Relaxed structures from a DFT study of a regular C-C bond near the interface of SiO2 on the polar faces of 4H-SiC (model 4)

They can include metastable forms and reference structures, such as a clean host or a free molecule. Learned potentials proposed many of the starting structures, and made any amorphous part.

A reaction's end (C92H9O62Si118, charge +1), relaxed in r2SCAN:
281
Lattice="11.0972 0 0 -0.4268 11.089 0 -0.2095 -0.4619 25.8273" pbc="T T T"
C 10.206 9.211 0.547
C 8.881 4.113 0.641
C 1.64 0.388 0.704
C 9.734 1.118 0.714
C 6.71 1.912 0.687
C 0.759 3.325 0.702
C 7.172 9.961 0.682
C 4.176 10.659 0.737
C 3.766 2.568 0.824
C 5.917 4.71 0.806
C 2.943 5.528 0.771
C -0.048 6.273 0.754
C 8.042 7.027 0.785
C 5.067 7.731 0.819
C 2.177 8.553 0.758
Si 6.311 0.147 1.252
Si 0.348 1.603 1.337
Si 8.448 2.365 1.294
Si 2.476 3.811 1.347
Si 10.591 4.564 1.334
Si 1.676 6.781 1.296
Si 9.766 7.515 1.301
Si 0.799 9.741 1.301
Si 8.916 10.455 1.253
Si 3.345 0.836 1.369
Si 7.624 5.299 1.366
Si 4.641 6.001 1.355
Si 6.767 8.233 1.375
Si 5.442 3.051 1.511
Si 3.837 8.964 1.507
C 6.348 0.123 3.192
C 0.362 1.594 3.228
C 8.47 2.344 3.208
C 2.489 3.808 3.249
C 10.602 4.552 3.23
C 1.661 6.785 3.213
C 9.764 7.519 3.211
C 0.794 9.72 3.208
C 8.911 10.456 3.178
C 3.353 0.841 3.26
C 5.476 3.055 3.345
C 7.624 5.289 3.257
C 4.655 6.012 3.259
C 6.775 8.252 3.26
C 3.808 8.98 3.342
Si 9.75 1.099 3.832
Si -0.054 6.286 3.838
Si 10.183 9.234 3.841
Si 7.201 9.981 3.839
Si 1.641 0.356 3.857
Si 6.779 1.827 3.877
Si 3.758 2.568 3.901
Si 0.782 3.319 3.859
Si 8.903 4.057 3.864
Si 5.924 4.794 3.902
Si 2.931 5.537 3.855
Si 8.062 7.02 3.864
Si 5.084 7.737 3.905
Si 2.074 8.493 3.873
Si 4.227 10.721 3.886
C 1.645 0.358 5.75
C 9.752 1.097 5.736
C 0.786 3.315 5.748
C 2.93 5.537 5.746
C -0.057 6.278 5.736
C 10.184 9.237 5.738
C 7.201 9.979 5.743
C 6.78 1.831 5.77
C 3.775 2.571 5.778
C 8.906 4.05 5.756
C 5.926 4.794 5.779
C 8.056 7.015 5.756
C 5.074 7.749 5.781
C 2.072 8.497 5.759
C 4.223 10.718 5.771
Si 8.056 0.604 6.393
Si 5.071 1.345 6.402
Si 2.065 2.088 6.384
Si 10.182 2.818 6.385
Si 7.206 3.558 6.398
Si 4.21 4.302 6.38
Si 1.22 5.042 6.365
Si 9.335 5.778 6.375
Si 6.349 6.519 6.398
Si 3.357 7.26 6.382
Si 0.364 8.003 6.376
Si 8.477 8.745 6.374
Si 5.5 9.482 6.396
Si 2.508 10.223 6.383
Si 10.607 10.961 6.373
C -0.059 -0.122 8.274
C 8.055 0.605 8.297
C 5.074 1.341 8.303
C 2.071 2.096 8.274
C 10.184 2.816 8.295
C 7.208 3.558 8.302
C 4.216 4.297 8.265
C 1.222 5.04 8.256
C 9.331 5.775 8.273
C 6.338 6.519 8.287
C 3.358 7.259 8.274
C 0.365 8.004 8.276
C 8.475 8.744 8.275
C 5.5 9.482 8.303
C 2.511 10.224 8.282
Si 1.655 0.375 8.886
Si 9.755 1.091 8.927
Si 6.78 1.836 8.925
Si 3.784 2.576 8.883
Si 0.792 3.328 8.905
Si 8.918 4.054 8.921
Si 5.917 4.789 8.894
Si 2.933 5.523 8.871
Si -0.055 6.266 8.877
Si 8.045 7.011 8.88
Si 5.06 7.757 8.908
Si 2.082 8.494 8.888
Si 10.181 9.246 8.887
Si 7.208 9.974 8.926
Si 4.215 10.705 8.93
C 2.937 5.508 10.744
C 1.661 0.387 10.762
C 9.749 1.087 10.845
C 6.781 1.838 10.836
C 3.787 2.569 10.759
C 0.792 3.333 10.808
C 8.924 4.057 10.837
C 5.912 4.783 10.785
C -0.049 6.265 10.757
C 8.041 7.009 10.754
C 5.057 7.758 10.81
C 2.084 8.49 10.774
C 10.188 9.251 10.772
C 7.21 9.976 10.841
C 4.214 10.699 10.852
Si 9.765 7.507 11.324
Si 3.363 0.874 11.429
Si 0.369 1.601 11.409
Si 5.463 3.058 11.407
Si 2.521 3.782 11.405
Si 7.617 5.285 11.399
Si 4.623 6.022 11.38
Si 1.668 6.744 11.353
Si 6.777 8.242 11.416
Si 0.813 9.75 11.359
Si 6.353 0.114 11.469
Si 8.489 2.338 11.475
Si 10.632 4.578 11.483
Si 3.763 8.968 11.479
Si 8.919 10.44 11.507
C 9.76 7.504 13.145
C 1.707 6.689 13.202
C 0.856 9.797 13.206
C 0.349 1.606 13.272
C 5.309 3.015 13.33
C 2.635 3.661 13.312
C 7.581 5.272 13.289
C 4.603 6.022 13.261
C 6.784 8.233 13.308
C 6.354 0.12 13.406
C 3.401 1.026 13.355
C 8.463 2.352 13.43
C 10.661 4.601 13.495
C 3.748 8.967 13.473
C 8.926 10.407 13.546
C 3.774 2.573 13.776
Si 5.825 4.782 13.839
Si 8.11 7.014 13.815
Si 1.664 0.415 13.877
Si 6.717 1.872 13.899
Si 2.936 5.451 13.875
Si 0.01 6.474 13.939
Si 5.101 7.692 13.926
Si 1.908 8.42 13.938
Si 10.359 9.097 13.943
Si 9.789 1.095 14.007
Si 0.864 3.278 13.966
Si 8.886 4.117 14.01
Si 7.153 9.913 14.048
Si 4.18 10.75 13.98
H 3.768 2.594 14.87
C 0.385 8.008 15.158
O 8.427 6.974 15.433
O 1.484 0.445 15.527
O 5.701 4.785 15.513
O 2.855 5.404 15.512
O 5.405 7.415 15.533
O 10.04 1.219 15.646
O 0.883 3.019 15.612
O 8.627 4.34 15.641
O 4.258 10.687 15.628
O 6.731 2.288 15.708
H 6.371 3.232 15.727
O 6.758 9.792 15.666
Si 0.462 1.542 16.191
H 0.384 8.073 16.238
Si 8.493 5.741 16.485
Si 5.637 6.133 16.504
Si 5.46 10.171 16.59
Si 2.899 5.495 17.122
O 7.065 5.944 17.288
Si 6.69 1.872 17.393
O 9.818 5.755 17.384
O 6.4 0.333 17.464
O 1.464 6.143 17.512
O 4.342 6.211 17.471
O 5.426 2.788 17.722
O 0.558 1.469 17.78
O 4.864 9.222 17.771
O 3.151 4.12 17.942
Si 0 6.245 18.229
O 7.994 2.097 18.294
O -0.335 7.8 18.55
Si 4.386 3.467 18.771
O 10.452 10.406 19.146
Si 0.219 0.89 19.249
Si 4.56 9.675 19.32
O 3.928 -0.185 19.398
O 0.069 5.274 19.539
O 3.643 2.364 19.626
Si -0.039 8.981 19.619
O 5.37 4.348 19.726
O 10.121 1.828 19.837
O 1.563 9.065 19.781
Si 8.508 2.013 19.869
O 5.936 10.102 19.994
O 1.553 0.918 20.163
Si 3.167 0.972 20.237
O 2.254 6.521 20.221
O 4.01 8.441 20.212
O 7.907 3.41 20.464
Si 2.51 8.071 20.642
O 7.982 0.776 20.776
Si 1.099 5.492 20.755
Si 6.409 3.9 20.915
O 8.209 9.255 20.922
O 10.543 8.487 21.071
Si 7.054 10.359 21.098
O 1.829 4.188 21.384
O 5.77 2.578 21.585
O 8.548 6.74 21.723
O 3.647 1.016 21.791
Si 9.125 8.252 21.791
O 6.499 5.139 21.936
O 0.401 6.202 22.028
O 2.134 8.237 22.221
Si 4.552 2.131 22.537
O 6.534 10.077 22.605
Si 7.479 6.108 22.775
Si 2.439 4.379 22.897
O 3.759 3.48 22.954
Si 1.391 7.036 23.044
O 2.619 5.961 23.296
O 6.633 7.384 23.393
O 9.175 8.567 23.393
Si 6.239 8.951 23.742
O 5.203 1.526 23.895
O 8.245 5.176 23.898
O 4.632 9.029 23.945
O 7.644 2.551 24.037
O 2.962 -0.351 24.14
O 1.01 1.439 24.1
O 10.111 3.234 24.085
O 1.443 3.948 24.067
O -0.033 10.068 24.067
O 0.318 7.472 24.176
Si 10.361 8.687 24.508
Si 8.65 3.724 24.578
Si 1.467 0.005 24.675
Si 0.469 2.846 24.684
Si 6.27 2.272 24.863
Si 3.459 9.622 24.873
O 7.035 9.48 25.053
O 5.737 3.832 25.214
O 2.449 8.321 25.194
H 9.529 0.666 25.441
H 2.772 5.076 25.508
H -0.262 5.794 25.487
H 7.795 6.566 25.522
H 3.622 2.118 25.558
H 4.798 7.274 25.554

A reaction's end (C92H9O62Si118, charge +1), relaxed in HSE06:
281
Lattice="11.0972 0 0 -0.4268 11.089 0 -0.2095 -0.4619 25.8273" pbc="T T T"
C 10.213 9.21 0.566
C 1.641 0.392 0.732
C 9.735 1.123 0.733
C 6.708 1.919 0.704
C 0.758 3.329 0.728
C 8.882 4.123 0.662
C 7.171 9.962 0.677
C 3.766 2.574 0.848
C 5.919 4.714 0.821
C 2.942 5.534 0.797
C -0.044 6.281 0.78
C 8.044 7.031 0.808
C 5.066 7.737 0.844
C 2.182 8.564 0.777
C 4.177 10.665 0.763
Si 6.314 0.151 1.264
Si 8.447 2.374 1.308
Si 1.679 6.792 1.322
Si 9.767 7.52 1.323
Si 0.802 9.745 1.325
Si 8.915 10.456 1.26
Si 3.346 0.841 1.391
Si 0.347 1.608 1.358
Si 2.475 3.817 1.37
Si 10.591 4.57 1.354
Si 7.623 5.305 1.389
Si 4.643 6.005 1.376
Si 6.767 8.24 1.392
Si 5.442 3.057 1.532
Si 3.838 8.971 1.532
C 6.349 0.129 3.204
C 0.362 1.599 3.247
C 8.468 2.351 3.221
C 10.601 4.559 3.248
C 1.661 6.792 3.235
C 9.763 7.525 3.23
C 0.793 9.726 3.229
C 8.908 10.46 3.187
C 3.353 0.847 3.281
C 2.488 3.814 3.27
C 7.622 5.295 3.277
C 4.654 6.018 3.278
C 6.773 8.258 3.276
C 5.475 3.061 3.365
C 3.807 8.987 3.366
Si 9.747 1.104 3.839
Si 7.2 9.987 3.849
Si 1.64 0.363 3.872
Si 6.778 1.833 3.888
Si 3.757 2.575 3.917
Si 0.781 3.325 3.874
Si 8.902 4.063 3.876
Si 5.923 4.8 3.918
Si 2.931 5.543 3.871
Si -0.054 6.292 3.852
Si 8.06 7.026 3.876
Si 5.083 7.743 3.921
Si 2.074 8.5 3.891
Si 10.181 9.24 3.852
Si 4.228 10.728 3.9
C 9.748 1.103 5.741
C -0.059 6.285 5.748
C 10.18 9.244 5.747
C 1.645 0.367 5.764
C 6.777 1.838 5.78
C 3.775 2.579 5.794
C 0.785 3.321 5.763
C 8.903 4.058 5.766
C 5.924 4.802 5.794
C 2.928 5.543 5.762
C 8.053 7.022 5.767
C 5.071 7.756 5.797
C 2.07 8.503 5.776
C 7.196 9.986 5.751
C 4.221 10.726 5.785
Si 8.052 0.609 6.397
Si 5.069 1.353 6.414
Si 2.066 2.096 6.395
Si 10.177 2.823 6.388
Si 7.204 3.565 6.405
Si 4.209 4.309 6.393
Si 1.218 5.048 6.374
Si 9.332 5.785 6.381
Si 6.346 6.527 6.407
Si 3.355 7.265 6.395
Si 0.36 8.01 6.383
Si 8.473 8.753 6.378
Si 5.496 9.489 6.407
Si 2.506 10.229 6.392
Si 10.603 10.968 6.374
C -0.065 -0.114 8.269
C 8.049 0.609 8.295
C 5.072 1.349 8.315
C 2.075 2.106 8.29
C 10.177 2.82 8.294
C 7.205 3.567 8.305
C 4.216 4.305 8.279
C 1.218 5.045 8.264
C 9.327 5.785 8.277
C 6.334 6.53 8.293
C 3.353 7.261 8.289
C 0.359 8.011 8.281
C 8.467 8.755 8.274
C 5.49 9.491 8.315
C 2.506 10.229 8.289
Si 1.646 0.38 8.875
Si 9.746 1.095 8.92
Si 6.783 1.843 8.928
Si 3.794 2.587 8.899
Si 0.782 3.331 8.898
Si 8.914 4.063 8.919
Si 5.919 4.801 8.9
Si 2.929 5.523 8.881
Si -0.06 6.273 8.877
Si 8.041 7.024 8.878
Si 5.054 7.764 8.919
Si 2.076 8.498 8.89
Si 10.172 9.256 8.879
Si 7.2 9.983 8.93
Si 4.206 10.715 8.938
C 1.643 0.391 10.749
C 8.036 7.031 10.747
C 9.736 1.086 10.828
C 6.791 1.845 10.825
C 3.81 2.584 10.797
C 0.772 3.332 10.799
C 8.921 4.07 10.829
C 5.92 4.803 10.784
C 2.93 5.499 10.764
C -0.051 6.272 10.756
C 5.045 7.766 10.821
C 2.076 8.492 10.776
C 10.175 9.263 10.76
C 7.193 9.987 10.838
C 4.196 10.715 10.867
Si 9.76 7.521 11.308
Si 0.797 9.749 11.335
Si 3.331 0.888 11.399
Si 0.344 1.598 11.386
Si 5.524 3.082 11.432
Si 2.495 3.765 11.381
Si 7.626 5.312 11.394
Si 4.623 6.022 11.393
Si 1.664 6.744 11.357
Si 6.767 8.257 11.422
Si 6.344 0.135 11.479
Si 8.496 2.348 11.473
Si 10.619 4.589 11.472
Si 3.751 8.98 11.485
Si 8.899 10.444 11.502
C 9.771 7.525 13.124
C 1.714 6.674 13.208
C 0.831 9.775 13.18
C 3.292 1.037 13.338
C 0.321 1.591 13.251
C 5.694 3.131 13.327
C 2.534 3.598 13.3
C 7.64 5.344 13.272
C 4.602 6.006 13.268
C 6.769 8.249 13.316
C 6.329 0.16 13.385
C 8.543 2.365 13.398
C 10.641 4.631 13.482
C 3.722 8.992 13.467
C 8.9 10.404 13.532
H 4.751 2.882 13.82
Si 8.131 7.055 13.811
Si 1.553 0.358 13.867
C 3.164 2.397 13.87
Si 5.942 4.868 13.886
Si 2.936 5.432 13.901
Si 0.006 6.492 13.927
Si 5.078 7.71 13.93
Si 1.899 8.416 13.929
Si 10.335 9.098 13.933
Si 9.773 1.084 13.988
Si 6.869 1.869 14.019
Si 0.725 3.268 13.971
Si 8.875 4.141 14.008
Si 4.176 10.768 14.003
Si 7.108 9.941 14.06
H 3.36 2.475 14.945
C 0.376 8.02 15.141
O 8.459 7.01 15.421
O 1.453 0.427 15.506
O 5.716 4.935 15.504
O 2.83 5.339 15.516
O 5.35 7.512 15.541
O 10.027 1.166 15.623
O 6.995 1.913 15.646
O 0.808 2.996 15.598
O 8.615 4.384 15.625
O 4.219 10.714 15.634
O 6.717 9.864 15.677
Si 0.419 1.51 16.188
H 0.381 8.069 16.222
Si 8.473 5.777 16.482
Si 5.625 6.224 16.504
Si 5.424 10.226 16.628
Si 2.908 5.469 17.131
Si 6.748 1.851 17.243
O 7.062 6.064 17.284
O 9.802 5.752 17.381
O 5.536 2.87 17.541
O 1.454 6.083 17.512
O 4.31 6.253 17.451
O 6.252 0.366 17.574
O 0.544 1.442 17.763
O 4.839 9.205 17.756
O 3.213 4.091 17.911
O 8.024 2.026 18.229
Si -0.009 6.208 18.233
O -0.328 7.765 18.555
Si 4.498 3.415 18.651
O 10.512 10.375 19.142
Si 0.242 0.864 19.244
Si 4.576 9.598 19.327
O 3.94 -0.287 19.498
O 3.794 2.251 19.464
O 0.054 5.237 19.541
Si -0.012 8.942 19.62
O 5.425 4.296 19.661
O 10.117 1.757 19.828
Si 8.499 1.959 19.798
O 1.587 8.995 19.761
O 5.971 9.954 19.997
O 1.603 0.95 20.109
Si 3.22 0.966 20.205
O 2.244 6.455 20.229
O 4.026 8.335 20.181
O 7.934 3.369 20.4
Si 2.526 8.004 20.626
O 7.931 0.75 20.724
Si 1.078 5.447 20.762
Si 6.455 3.887 20.86
O 8.267 9.288 20.956
O 10.57 8.471 21.077
Si 7.058 10.331 21.091
O 1.794 4.148 21.411
O 5.811 2.602 21.59
O 8.566 6.757 21.738
O 3.648 1.106 21.768
Si 9.156 8.26 21.809
O 6.549 5.144 21.865
O 0.383 6.174 22.027
O 2.142 8.195 22.201
Si 4.581 2.182 22.524
O 6.53 10.057 22.602
Si 7.481 6.109 22.756
O 3.803 3.539 22.93
Si 2.441 4.365 22.902
Si 1.377 7.014 23.025
O 2.591 5.942 23.305
O 6.624 7.377 23.383
O 9.199 8.563 23.412
Si 6.233 8.941 23.744
O 5.205 1.571 23.895
O 8.22 5.179 23.901
O 4.63 9.033 23.974
O 0.954 1.417 24.135
O 7.658 2.554 24.074
O 10.125 3.285 24.113
O 1.5 3.889 24.097
O -0.008 10.047 24.093
O 2.966 -0.338 24.172
O 0.333 7.459 24.177
Si 10.381 8.672 24.525
Si 8.65 3.743 24.594
Si 1.466 0.002 24.703
Si 0.467 2.844 24.707
Si 6.272 2.288 24.88
Si 3.458 9.627 24.901
O 7.025 9.454 25.064
O 5.745 3.842 25.249
O 2.445 8.338 25.235
H 9.535 0.676 25.462
H 2.764 5.081 25.534
H -0.253 5.807 25.513
H 7.796 6.562 25.545
H 3.627 2.122 25.584
H 4.793 7.285 25.58

A reaction's end (C92H9O62Si118, charge +1), relaxed in HSE06:
281
Lattice="11.0972 0 0 -0.4268 11.089 0 -0.2095 -0.4619 25.8273" pbc="T T T"
C 10.209 9.21 0.56
C 1.641 0.389 0.726
C 9.734 1.12 0.73
C 6.707 1.915 0.703
C 0.758 3.327 0.721
C 8.88 4.117 0.659
C 7.171 9.961 0.68
C 3.766 2.569 0.845
C 5.917 4.711 0.818
C 2.942 5.529 0.79
C -0.045 6.278 0.773
C 8.043 7.027 0.805
C 5.066 7.732 0.84
C 2.18 8.558 0.772
C 4.176 10.66 0.76
Si 6.313 0.147 1.266
Si 8.447 2.369 1.308
Si 10.59 4.567 1.35
Si 1.678 6.786 1.318
Si 9.767 7.517 1.319
Si 0.8 9.741 1.319
Si 8.915 10.455 1.262
Si 3.345 0.836 1.389
Si 0.347 1.605 1.354
Si 2.475 3.813 1.366
Si 7.622 5.301 1.386
Si 4.642 6.001 1.373
Si 6.767 8.237 1.39
Si 5.441 3.053 1.531
Si 3.837 8.966 1.529
C 6.349 0.124 3.202
C 0.362 1.595 3.242
C 8.47 2.346 3.22
C 10.601 4.554 3.243
C 1.662 6.787 3.229
C 9.764 7.521 3.225
C 0.793 9.72 3.221
C 8.91 10.457 3.186
C 3.353 0.841 3.276
C 2.489 3.809 3.264
C 7.624 5.29 3.273
C 4.655 6.013 3.273
C 6.775 8.254 3.273
C 5.476 3.056 3.362
C 3.808 8.982 3.361
Si 9.749 1.099 3.84
Si -0.053 6.288 3.848
Si 7.202 9.982 3.849
Si 1.64 0.357 3.867
Si 6.78 1.828 3.887
Si 3.757 2.569 3.913
Si 0.781 3.321 3.87
Si 8.903 4.058 3.875
Si 5.925 4.794 3.914
Si 2.931 5.538 3.866
Si 8.062 7.021 3.874
Si 5.085 7.738 3.916
Si 2.074 8.495 3.886
Si 10.183 9.235 3.85
Si 4.229 10.722 3.897
C 9.752 1.098 5.742
C -0.057 6.279 5.743
C 10.183 9.239 5.745
C 7.201 9.98 5.749
C 1.645 0.359 5.757
C 6.781 1.832 5.777
C 3.775 2.572 5.787
C 0.786 3.316 5.755
C 8.906 4.051 5.763
C 5.927 4.795 5.788
C 2.93 5.538 5.753
C 8.057 7.016 5.763
C 5.075 7.75 5.79
C 2.072 8.498 5.768
C 4.224 10.719 5.779
Si 8.057 0.604 6.398
Si 5.072 1.346 6.408
Si 2.065 2.089 6.388
Si 10.182 2.818 6.389
Si 7.207 3.558 6.403
Si 4.21 4.303 6.384
Si 1.22 5.042 6.368
Si 9.335 5.778 6.378
Si 6.35 6.519 6.403
Si 3.358 7.261 6.386
Si 0.364 8.004 6.38
Si 8.477 8.746 6.378
Si 5.501 9.483 6.401
Si 2.509 10.224 6.388
Si 10.607 10.962 6.377
C -0.059 -0.12 8.273
C 8.055 0.605 8.299
C 5.075 1.341 8.305
C 2.071 2.097 8.274
C 10.184 2.815 8.296
C 7.209 3.558 8.303
C 4.216 4.297 8.265
C 1.222 5.04 8.255
C 9.331 5.775 8.273
C 6.338 6.519 8.288
C 3.358 7.259 8.275
C 0.365 8.005 8.277
C 8.475 8.745 8.275
C 5.5 9.483 8.304
C 2.512 10.225 8.282
Si 1.655 0.376 8.881
Si 9.755 1.091 8.926
Si 6.781 1.836 8.925
Si 3.784 2.576 8.879
Si 0.792 3.328 8.902
Si 8.919 4.054 8.919
Si 5.917 4.789 8.892
Si 2.933 5.522 8.867
Si -0.055 6.266 8.872
Si 8.045 7.011 8.875
Si 5.06 7.757 8.906
Si 2.083 8.495 8.884
Si 10.181 9.248 8.883
Si 7.209 9.975 8.925
Si 4.215 10.705 8.929
C 2.938 5.506 10.737
C -0.048 6.264 10.748
C 8.04 7.009 10.746
C 1.662 0.388 10.755
C 9.748 1.085 10.84
C 6.781 1.838 10.833
C 3.787 2.568 10.752
C 0.792 3.334 10.803
C 8.926 4.057 10.832
C 5.912 4.783 10.78
C 5.056 7.758 10.805
C 2.084 8.49 10.766
C 10.187 9.253 10.764
C 7.21 9.977 10.836
C 4.214 10.699 10.847
Si 1.669 6.743 11.34
Si 9.766 7.508 11.308
Si 0.813 9.751 11.345
Si 3.364 0.874 11.42
Si 0.369 1.601 11.397
Si 5.463 3.058 11.399
Si 2.521 3.781 11.396
Si 7.619 5.286 11.388
Si 4.622 6.021 11.37
Si 6.777 8.243 11.407
Si 6.353 0.113 11.462
Si 8.49 2.339 11.468
Si 10.633 4.579 11.477
Si 3.762 8.967 11.472
Si 8.919 10.439 11.503
C 9.76 7.504 13.126
C 4.602 6.021 13.248
C 1.71 6.686 13.185
C 0.858 9.8 13.189
C 3.404 1.034 13.342
C 0.349 1.606 13.257
C 5.3 3.013 13.319
C 2.641 3.652 13.3
C 7.581 5.271 13.275
C 6.784 8.233 13.296
C 6.354 0.12 13.395
C 8.464 2.353 13.418
C 10.665 4.605 13.48
C 3.743 8.965 13.458
C 8.927 10.403 13.533
C 3.775 2.571 13.756
Si 5.826 4.781 13.82
Si 8.112 7.013 13.797
Si 1.666 0.418 13.86
Si 6.716 1.874 13.881
Si 0.865 3.275 13.949
Si 2.936 5.446 13.86
Si 0.011 6.477 13.915
Si 5.1 7.692 13.907
Si 1.905 8.418 13.913
Si 10.362 9.096 13.92
Si 9.79 1.092 13.989
Si 8.889 4.121 13.993
Si 7.151 9.912 14.036
Si 4.178 10.749 13.963
H 3.767 2.592 14.848
C 0.388 8.008 15.128
O 8.44 6.974 15.411
O 1.483 0.445 15.507
O 5.707 4.788 15.491
O 2.852 5.398 15.495
O 5.406 7.415 15.511
O 10.041 1.212 15.624
O 0.877 3.012 15.592
O 8.637 4.348 15.622
O 4.252 10.676 15.608
O 6.736 2.288 15.691
H 6.377 3.227 15.708
O 6.75 9.795 15.652
Si 0.459 1.536 16.169
H 0.388 8.071 16.209
Si 8.5 5.746 16.464
Si 5.641 6.134 16.477
Si 5.452 10.172 16.575
Si 2.905 5.488 17.104
O 7.07 5.952 17.258
O 6.382 0.339 17.442
Si 6.694 1.871 17.375
O 9.82 5.759 17.37
O 4.346 6.207 17.441
O 1.469 6.127 17.501
O 5.446 2.804 17.704
O 0.544 1.461 17.757
O 4.857 9.232 17.762
O 3.168 4.12 17.929
Si 0.006 6.239 18.215
O 7.992 2.075 18.285
O -0.323 7.794 18.535
Si 4.402 3.467 18.755
O 10.469 10.397 19.13
Si 0.222 0.882 19.229
Si 4.56 9.664 19.318
O 3.935 -0.197 19.427
O 0.068 5.275 19.529
O 3.666 2.352 19.596
Si -0.035 8.972 19.607
O 5.38 4.343 19.716
O 10.113 1.799 19.824
O 1.564 9.049 19.775
Si 8.502 1.994 19.859
O 5.941 10.068 19.993
O 1.56 0.929 20.134
Si 3.173 0.979 20.233
O 2.249 6.508 20.222
O 4.006 8.421 20.192
O 7.905 3.393 20.447
Si 2.51 8.057 20.633
O 7.961 0.767 20.77
Si 1.088 5.489 20.751
Si 6.417 3.902 20.906
O 8.213 9.265 20.939
O 10.536 8.486 21.054
Si 7.045 10.349 21.104
O 1.803 4.186 21.392
O 5.769 2.598 21.594
O 8.553 6.751 21.741
O 3.638 1.052 21.79
Si 9.131 8.26 21.798
O 6.519 5.148 21.916
O 0.388 6.207 22.018
O 2.135 8.226 22.21
Si 4.549 2.157 22.54
O 6.519 10.065 22.608
Si 7.481 6.111 22.78
O 3.753 3.504 22.946
Si 2.421 4.379 22.899
Si 1.38 7.035 23.03
O 2.595 5.957 23.297
O 6.631 7.383 23.4
O 9.191 8.578 23.397
Si 6.231 8.946 23.754
O 5.195 1.559 23.902
O 8.232 5.175 23.907
O 4.628 9.027 23.973
O 0.996 1.434 24.127
O 7.642 2.555 24.064
O 10.108 3.243 24.108
O 1.445 3.933 24.076
O -0.026 10.069 24.09
O 2.963 -0.351 24.167
O 0.324 7.476 24.173
Si 10.37 8.687 24.518
Si 8.645 3.73 24.596
Si 1.468 0.006 24.7
Si 0.463 2.845 24.702
Si 6.265 2.283 24.882
Si 3.456 9.62 24.901
O 7.025 9.466 25.066
O 5.74 3.838 25.245
O 2.445 8.327 25.229
H 9.532 0.672 25.459
H 2.765 5.076 25.528
H -0.255 5.804 25.506
H 7.795 6.559 25.542
H 3.626 2.116 25.58
H 4.794 7.28 25.576
